Relaxed surfaces of Mg5GaCd2 (I4/mcm)

Miller indices refer to the conventional cell with roughly a = 10.9 Å, c = 5.6 Å. A slab's termination, or an adsorbate's site, needn't be the most stable one. Unless it was free, the lattice is the bulk crystal's, which may come from another functional.

A (101) slab (12 Cd, 6 Ga and 30 Mg atoms), relaxed in r2SCAN:
48
Lattice="8.2661 0 0 0.9489 8.2115 0 0 0 28.6069" pbc="T T F"
Mg 1.909 4.706 7.69
Cd 6.309 0.745 7.852
Mg 7.322 6.075 7.866
Ga 2.263 1.998 8.142
Mg 4.861 3.26 8.086
Cd 4.283 6.159 8.198
Mg 1.793 7.781 8.322
Mg 7.92 2.908 8.939
Mg 3.951 0.362 9.716
Mg 5.967 5.371 10.42
Cd 8.863 5.379 10.353
Mg 2.925 3.63 10.537
Ga 1.358 1.241 10.605
Mg 7.991 8.154 10.789
Cd 5.54 2.424 11.05
Mg 2.934 6.731 11.384
Mg 8.136 3.07 12.255
Cd 5.541 7.359 12.609
Mg 3.085 1.607 12.945
Ga 0.493 0.391 13.013
Mg 5.122 4.5 13.036
Mg 8.176 6.184 13.289
Cd 2.194 4.386 13.449
Mg 6.136 1.258 13.955
Mg 3.079 6.954 14.652
Cd 7.021 3.825 15.158
Mg 1.039 2.027 15.317
Mg 4.093 3.711 15.571
Ga 8.722 7.82 15.594
Mg 6.129 6.604 15.661
Cd 3.674 0.852 15.998
Mg 1.079 5.142 16.352
Mg 6.281 1.48 17.223
Cd 3.675 5.788 17.557
Mg 1.224 0.057 17.818
Ga 7.857 6.97 18.002
Mg 6.29 4.581 18.07
Mg 3.248 2.841 18.187
Cd 0.352 2.833 18.254
Mg 5.264 7.85 18.891
Mg 1.295 5.303 19.668
Mg 7.422 0.43 20.285
Cd 4.932 2.053 20.409
Mg 4.354 4.951 20.521
Ga 6.952 6.214 20.465
Mg 1.893 2.136 20.741
Cd 2.906 7.467 20.755
Mg 7.306 3.506 20.917

A (211) slab (12 Cd, 6 Ga and 30 Mg atoms), relaxed in r2SCAN:
48
Lattice="8.2661 0 0 -2.8467 11.0894 0 0 0 24.981" pbc="T T F"
Mg 6.201 4.498 7.507
Mg 5.45 7.51 7.603
Mg -0.14 9.352 7.67
Ga -0.219 6.574 7.929
Mg 4.995 0.243 8.085
Cd 2.694 8.523 8.132
Cd 2.016 1.211 8.315
Cd 3.535 5.687 8.701
Mg 5.204 10.382 8.776
Cd 7.111 2.136 8.932
Mg 0.946 4.216 8.98
Mg 4.224 2.812 9.407
Ga -1.41 8.299 9.917
Mg 6.281 5.626 10.306
Mg 1.171 7.192 10.354
Mg 0.233 10.49 10.611
Mg 4.133 8 10.874
Mg 0.901 1.885 11.116
Mg 6.133 0.196 11.172
Mg 3.185 4.648 11.446
Ga -2.395 10.146 11.585
Cd 0.311 4.895 11.955
Cd 3.618 1.873 12.237
Mg 6.274 3.154 12.246
Mg -0.855 7.935 12.735
Cd 1.802 9.216 12.744
Cd 5.108 6.195 13.026
Ga 7.815 0.943 13.396
Mg 2.234 6.441 13.535
Mg -0.713 10.893 13.809
Mg 4.518 9.204 13.865
Mg 1.287 3.089 14.107
Mg 5.187 0.599 14.37
Mg 4.248 3.897 14.627
Mg -0.862 5.464 14.675
Ga 6.83 2.79 15.064
Mg 1.196 8.277 15.574
Mg 4.473 6.873 16.001
Cd -1.692 8.953 16.048
Mg 0.215 0.707 16.205
Cd 1.885 5.403 16.28
Cd 3.403 9.878 16.666
Cd 2.726 2.566 16.849
Mg 0.425 10.846 16.896
Ga 5.638 4.515 17.052
Mg 5.559 1.738 17.311
Mg -0.03 3.58 17.378
Mg -0.782 6.591 17.474

A (110) slab (8 Cd, 4 Ga and 20 Mg atoms), relaxed in r2SCAN with the first 11 atoms held:
32
Lattice="5.6013 0 0 2.8006 7.7772 0 0 0 28.304" pbc="T T F"
Mg 5.601 1.094 11.707
Mg 5.601 6.683 11.707
Cd 2.801 1.312 13.337
Mg 1.4 3.889 13.337
Mg 4.201 3.889 13.337
Cd 2.801 6.465 13.337
Mg 5.601 1.094 14.967
Mg 5.601 6.683 14.967
Cd 5.601 3.889 15.914
Mg 2.801 2.258 16.131
Mg 2.801 5.519 16.131
Mg 2.801 0.978 7.328
Mg 2.801 6.799 7.328
Cd 2.801 3.889 7.81
Mg 5.601 2.221 8.305
Mg 5.601 5.556 8.305
Ga 1.4 0 9.529
Ga 4.201 0 9.529
Mg 2.801 2.295 10.474
Mg 2.801 5.482 10.474
Cd 5.601 3.889 10.717
Ga 1.4 0 17.291
Ga 4.201 0 17.291
Mg 5.601 2.276 18.307
Mg 5.601 5.501 18.307
Cd 2.801 3.889 18.492
Mg 2.801 1.138 19.572
Mg 2.801 6.639 19.572
Mg 4.209 3.889 21.044
Mg 6.994 3.889 21.044
Cd 5.601 1.248 21.153
Cd 5.601 6.529 21.153

A (111) slab (20 Cd, 10 Ga and 50 Mg atoms), relaxed in r2SCAN:
80
Lattice="12.3428 0 0 -2.5419 12.0782 0 0 0 25.7429" pbc="T T F"
Cd 9.051 1.514 7.458
Mg 11.844 2.006 8.137
Mg 8.083 6.265 8.068
Mg 10.197 8.796 8.062
Mg 4.354 11.822 8.066
Cd 2.146 3.477 8.192
Cd 4.365 1.434 8.343
Mg -0.132 5.211 8.257
Ga 5.359 5.471 8.288
Mg 2.762 6.437 8.294
Ga -1.898 11.563 8.333
Mg 7.69 11.062 8.594
Mg 6.83 3.134 8.777
Mg 5.522 8.23 8.782
Mg 0.741 10.777 8.804
Cd 9.657 3.953 9.019
Cd 0.388 7.947 9.262
Cd 8.073 8.484 10.142
Mg 2.026 1.27 10.237
Mg 4.126 3.753 10.326
Mg 10.456 6.446 10.355
Mg 2.851 9.068 10.445
Mg 8.932 1.39 10.521
Cd 5.429 10.614 10.525
Ga 11.698 0.498 10.576
Mg 5.728 0.344 10.742
Ga 4.222 6.525 10.663
Mg 6.915 5.73 10.867
Mg -1.81 10.086 10.861
Mg -0.518 3.323 11.101
Mg 1.507 5.858 11.166
Cd 6.5 2.985 11.836
Cd 0.745 11.172 11.844
Mg 5.682 8.336 12.353
Mg 7.723 10.837 12.352
Mg 9.091 4.06 12.538
Cd 2.015 3.371 12.618
Mg 0.272 8.4 12.6
Mg 9.145 7.585 12.729
Ga 10.457 1.546 12.865
Ga 2.973 7.587 12.878
Mg 4.285 1.548 13.013
Mg 0.816 0.733 13.143
Cd -0.927 5.762 13.125
Mg 4.339 5.073 13.205
Mg 7.748 0.797 13.39
Mg 3.165 10.374 13.39
Cd 6.931 6.148 13.907
Cd 10.143 10.039 13.898
Mg -0.419 3.275 14.577
Mg 1.605 5.81 14.642
Mg 6.515 3.403 14.876
Mg 0.356 11.125 14.882
Mg 7.702 8.789 15
Ga 9.208 2.608 15.08
Mg 4.498 7.743 15.221
Ga 1.733 8.635 15.167
Cd 5.46 10.597 15.218
Mg 10.579 0.065 15.298
Mg 2.974 2.687 15.388
Mg 9.305 5.38 15.417
Mg -0.938 7.863 15.506
Cd 5.358 0.649 15.601
Cd 0.7 1.186 16.481
Cd 3.773 5.18 16.724
Mg -2.196 10.435 16.938
Mg 7.908 0.903 16.96
Mg 6.6 5.999 16.966
Mg 3.198 10.149 17.149
Mg 10.668 2.696 17.449
Cd 9.066 7.7 17.4
Ga 0.443 9.648 17.41
Ga 8.071 3.662 17.455
Mg 1.219 3.922 17.486
Cd -1.059 5.656 17.551
Mg 1.586 7.127 17.606
Mg 3.234 0.337 17.681
Mg 5.347 2.868 17.675
Mg 6.535 9.389 17.677
Cd 4.38 7.619 18.285

A (001) slab (16 Cd, 8 Ga and 40 Mg atoms), relaxed in r2SCAN:
64
Lattice="10.9986 0 0 0 10.9986 0 0 0 25.5826" pbc="T T F"
Mg 0 5.499 7.139
Ga 0 0 7.439
Mg 0.77 2.461 8.61
Cd 9.116 3.664 8.56
Cd 1.882 7.334 8.56
Mg 10.228 8.538 8.61
Mg 8.6 0.807 8.69
Cd 3.596 1.925 8.707
Mg 6.3 3.137 8.745
Mg 3.097 4.722 8.682
Mg 7.901 6.276 8.682
Mg 4.699 7.862 8.745
Cd 7.402 9.074 8.707
Mg 2.398 10.191 8.69
Mg 5.499 0 9.601
Mg 0 5.499 9.993
Ga 5.499 5.499 9.998
Ga 0 0 10.09
Cd 7.293 1.803 11.345
Cd 3.706 9.196 11.345
Mg 2.427 0.842 11.45
Mg 10.137 2.436 11.428
Cd 1.815 3.686 11.385
Mg 7.865 4.661 11.434
Mg 3.134 6.338 11.434
Cd 9.184 7.313 11.385
Mg 0.862 8.563 11.428
Mg 8.572 10.157 11.45
Mg 4.672 3.145 11.456
Mg 6.327 7.853 11.456
Ga 0 0 12.725
Mg 5.499 0 12.668
Mg 0 5.499 12.915
Ga 5.499 5.499 12.857
Mg 8.633 0.839 14.148
Mg 0.828 2.354 14.126
Mg 3.072 4.657 14.133
Mg 7.926 6.341 14.133
Mg 10.171 8.645 14.126
Mg 2.365 10.16 14.148
Cd 3.684 1.813 14.197
Mg 6.361 3.063 14.154
Cd 9.205 3.696 14.238
Cd 1.794 7.302 14.238
Mg 4.637 7.935 14.154
Cd 7.314 9.185 14.197
Ga 5.499 5.499 15.493
Ga 0 0 15.584
Mg 5.499 0 15.589
Mg 0 5.499 15.982
Mg 10.198 2.363 16.838
Mg 0.8 8.636 16.838
Mg 2.402 0.777 16.901
Cd 1.903 3.575 16.875
Mg 7.898 4.692 16.893
Mg 3.101 6.307 16.893
Cd 9.096 7.424 16.875
Mg 8.597 10.222 16.901
Cd 7.381 1.835 17.023
Mg 4.729 3.038 16.973
Mg 6.269 7.96 16.973
Cd 3.617 9.163 17.023
Ga 5.499 5.499 18.143
Mg 5.499 0 18.444

A (112) slab (16 Cd, 8 Ga and 40 Mg atoms), relaxed in r2SCAN:
64
Lattice="8.2661 0 0 0 15.5544 0 0 0 26.0248" pbc="T T F"
Mg 3.74 14.696 7.7
Ga 1.095 15.323 8.019
Cd 5.065 1.696 8.209
Mg 6.688 14.75 8.483
Cd 7.93 12 8.668
Mg 5.517 4.438 8.788
Mg 5.035 11.951 8.831
Mg 8.121 2.233 8.887
Cd 2.614 3.678 8.892
Mg 0.243 5.308 9.079
Mg 1.879 10.177 9.491
Mg 3.131 6.548 9.829
Mg 1.971 13.253 9.78
Mg 2.81 1.013 10.096
Cd 4.516 9.098 10.116
Ga 0.587 7.793 10.242
Ga 0.297 15.483 10.608
Cd 4.481 14.28 10.721
Mg 6.184 6.79 10.784
Mg 7.22 10.026 10.996
Mg 6.027 1.13 11.099
Cd 7.006 3.915 11.312
Mg 7.093 13.263 11.442
Mg 4.078 3.816 11.526
Mg 4.117 11.539 11.626
Mg 1.112 5.476 12.087
Mg 0.923 2.255 12.216
Mg 2.214 8.879 12.334
Cd 1.145 11.675 12.253
Mg 2.045 14.45 12.749
Ga 7.884 7.819 12.846
Cd 3.743 6.425 12.938
Cd 3.574 1.352 13.087
Ga 7.699 15.513 13.179
Mg 5.272 8.881 13.275
Mg 5.103 14.453 13.691
Mg 6.395 5.522 13.809
Cd 6.172 11.657 13.771
Mg 6.206 2.301 13.937
Mg 3.2 11.793 14.398
Mg 3.24 3.961 14.499
Mg 0.224 10.068 14.582
Cd 0.311 3.862 14.713
Mg 1.29 6.648 14.926
Mg 0.097 13.305 15.028
Mg 1.133 0.987 15.24
Cd 2.836 9.052 15.304
Ga 7.02 7.849 15.417
Ga 6.73 15.539 15.783
Mg 4.508 6.764 15.929
Cd 2.801 14.234 15.909
Mg 4.186 1.229 16.195
Mg 5.347 10.079 16.245
Mg 5.439 13.154 16.534
Mg 7.074 2.469 16.945
Cd 4.703 4.1 17.133
Mg 7.462 5.544 17.138
Mg 1.8 3.339 17.237
Mg 2.282 11.381 17.193
Cd 7.653 11.332 17.357
Mg 0.63 8.582 17.542
Cd 2.252 6.081 17.816
Ga 6.222 8.009 18.006
Mg 3.577 8.635 18.325

A (321) slab (16 Cd, 8 Ga and 40 Mg atoms), relaxed in r2SCAN with the first 30 atoms held:
64
Lattice="8.2661 0 0 3.5216 15.2992 0 0 0 24.1761" pbc="T T F"
Mg 3.184 4.246 10.079
Ga 4.945 11.895 10.079
Mg 7.398 7.663 10.203
Mg 6.595 14.245 10.195
Mg 1.03 1.467 10.332
Cd 8.551 4.629 10.305
Mg 7.544 10.864 10.74
Mg 9.663 15.197 10.757
Cd 5.134 6.132 11.192
Mg 4.39 9.294 11.165
Mg 6.288 3.098 11.294
Mg 10.612 11.815 11.302
Mg 2.235 6.515 11.418
Ga 3.996 14.165 11.418
Cd 3.659 1.801 11.628
Cd 8.129 13.498 12.548
Ga 7.792 1.135 12.758
Mg 9.552 8.784 12.758
Mg 1.176 3.484 12.874
Mg 5.5 12.201 12.882
Mg 7.398 6.006 13.011
Cd 6.654 9.167 12.984
Mg 2.125 0.103 13.419
Mg 4.244 4.436 13.436
Mg 10.758 13.832 13.844
Cd 3.236 10.671 13.871
Mg 5.193 1.054 13.981
Mg 4.39 7.636 13.973
Ga 6.843 3.404 14.097
Mg 8.604 11.053 14.097
Cd 3.492 4.871 7.276
Ga 6.78 7.349 7.418
Cd 2.114 0.208 7.647
Mg 8.43 9.605 7.567
Mg 1.176 3.176 7.705
Mg 8.593 14.716 7.666
Mg 6.385 12.309 7.767
Mg 9.375 6.434 8.029
Mg 3.35 10.636 8.177
Cd 7.08 1.58 8.315
Mg 6.278 4.741 8.411
Mg 4.212 2.1 8.469
Ga 5.856 9.573 8.462
Mg 4.164 7.353 8.623
Mg 3.429 13.868 8.628
Cd 9.218 12.206 8.666
Cd 10.006 8.965 9.868
Cd 1.781 6.334 14.309
Mg 8.359 1.431 15.548
Cd 2.57 3.093 15.51
Mg 7.624 7.946 15.553
Ga 5.931 5.726 15.714
Mg 7.576 13.199 15.707
Mg 5.51 10.558 15.765
Cd 4.708 13.719 15.861
Mg 8.438 4.664 15.999
Mg 2.413 8.865 16.147
Mg 5.403 2.991 16.409
Mg 3.195 0.583 16.51
Mg 10.612 12.123 16.471
Cd 9.674 15.092 16.529
Mg 3.358 5.694 16.609
Ga 5.008 7.95 16.758
Cd 8.295 10.428 16.9

A (110) slab (16 Cd, 8 Ga and 40 Mg atoms), relaxed in r2SCAN:
64
Lattice="8.2661 0 0 -3.7956 10.54 0 0 0 29.9344" pbc="T T F"
Cd 1.196 0.59 7.299
Cd 6.121 2.045 7.299
Mg 3.241 2.72 7.548
Mg 0.281 10.455 7.548
Mg 0.131 2.998 8.795
Mg 5.442 4.724 8.801
Mg -1.92 8.451 8.801
Mg 3.39 10.177 8.795
Cd 2.59 4.38 9.709
Cd 0.932 8.795 9.709
Mg 0.133 5.993 9.887
Mg 3.389 7.182 9.887
Mg 2.171 0.827 10.125
Mg 5.146 1.808 10.125
Ga -0.474 1.317 11.044
Ga -2.372 6.587 10.986
Ga -1.409 3.92 11.092
Ga 4.931 9.255 11.092
Mg 1.203 3.388 12.143
Mg 2.319 9.787 12.143
Mg 4.239 4.464 12.151
Mg -0.718 8.711 12.151
Cd 1.761 6.587 12.305
Cd 3.659 1.317 12.487
Mg -0.859 5.653 13.318
Mg 4.38 7.522 13.318
Mg 1.023 0.381 13.357
Mg 6.294 2.254 13.357
Mg 3.185 2.65 14.967
Cd 0.295 3.112 14.967
Cd 5.145 4.84 14.967
Mg 2.258 5.296 14.967
Mg 1.264 7.879 14.967
Cd -1.624 8.335 14.967
Cd 3.227 10.063 14.967
Mg 0.337 10.525 14.967
Mg 1.023 0.381 16.577
Mg 6.294 2.254 16.577
Mg -0.859 5.653 16.616
Mg 4.38 7.522 16.616
Cd 3.659 1.317 17.447
Cd 1.761 6.587 17.629
Mg 1.203 3.388 17.792
Mg 4.239 4.464 17.783
Mg -0.718 8.711 17.783
Mg 2.319 9.787 17.792
Ga -1.409 3.92 18.842
Ga 4.931 9.255 18.842
Ga -0.474 1.317 18.891
Ga -2.372 6.587 18.948
Mg 2.171 0.827 19.809
Mg 5.146 1.808 19.809
Mg 0.133 5.993 20.047
Mg 3.389 7.182 20.047
Cd 2.59 4.38 20.225
Cd 0.932 8.795 20.225
Mg 0.131 2.998 21.14
Mg 5.442 4.724 21.134
Mg -1.92 8.451 21.134
Mg 3.39 10.177 21.14
Mg 3.241 2.72 22.387
Mg 0.281 10.455 22.387
Cd 1.196 0.59 22.636
Cd 6.121 2.045 22.636
